YAu4Ga (Cmmm)

YAu4Ga was built from YCu4Ga (Cmmm; itself a constructed crystal) by replacing Cu by Au.

The geometry is from PBEsol (VASP, 500 eV cutoff) under symmetry constraints. Single-point runs followed with the hybrid HSE06 (VASP). Values from the machine-learned potential PET-OMat-S and r2SCAN (VASP) follow a separate relaxation.

Computing times, on virtual CPUs of a shared Intel Xeon server
Method | k-points | One run
PBEsol (VASP) | 8×8×9 | 2.2 min on 2 CPUs
r2SCAN (VASP) | 8×8×9 | 2.6 min on 8 CPUs
rMS-RPBEl (VASP) | 8×8×9 | 2.7 min on 16 CPUs
HSE06 (VASP) | 6×6×8 | 32 min on 16 CPUs
PET-OMat-S | n/a | under 1 s on 1 CPU
One run is the wall time to compute the 6-atom cell from scratch, at fixed geometry with those k-points, plus any analysis of its bands, orbitals and charges, which differs between methods. HSE06 (VASP) takes its exact exchange from every second k-point along each axis.

A machine-learned potential finds that this structure, once disturbed, distorts and gains at least 50 meV per atom. HSE06 tends to make a metal's bands too wide and its moments too large, so a GGA is often nearer to measurement. The density of states is a broadened average over interpolated bands, and can be 20% or more from the value at the Fermi level itself.

The crystal is orthorhombic (Cmmm). Its primitive cell in fractional coordinates:
a, b, c = 5.253, 5.253, 4.606 Å; α, β, γ = 90°, 90°, 115.72°
Au 0 0.5 0.5
Au 0.5 0 0.5
Au 0.6599 0.3401 0
Au 0.3401 0.6599 0
Ga 0.5 0.5 0.5
Y 0 0 0

Property | Method and value
Formation energy (eV/atom) | PBEsol gives −0.488, PET-OMat-S gives −0.477, r2SCAN gives −0.498
Volume per atom (Å³) | PBEsol gives 19.08, PET-OMat-S gives 20.12, r2SCAN gives 19.56
Bulk modulus (GPa) | PBEsol gives 132, PET-OMat-S gives 106, r2SCAN gives 125
Density of states at E_F (states/eV per atom) | PBEsol gives 0.47, HSE06 gives 0.32, r2SCAN gives 0.44
Shear modulus (GPa) | PBEsol gives 33, PET-OMat-S gives 20, r2SCAN gives 29
Debye temperature from elasticity (K) | PBEsol gives 195, PET-OMat-S gives 155, r2SCAN gives 185

It has no band gap in PBEsol. It has none in HSE06 either. mBEEF in the program VASP has no result, as its relaxation didn't settle in 14 steps.

At 0 K, PET-OMat-S finds it unstable, with imaginary vibration at the zone centre (down to 39i cm⁻¹).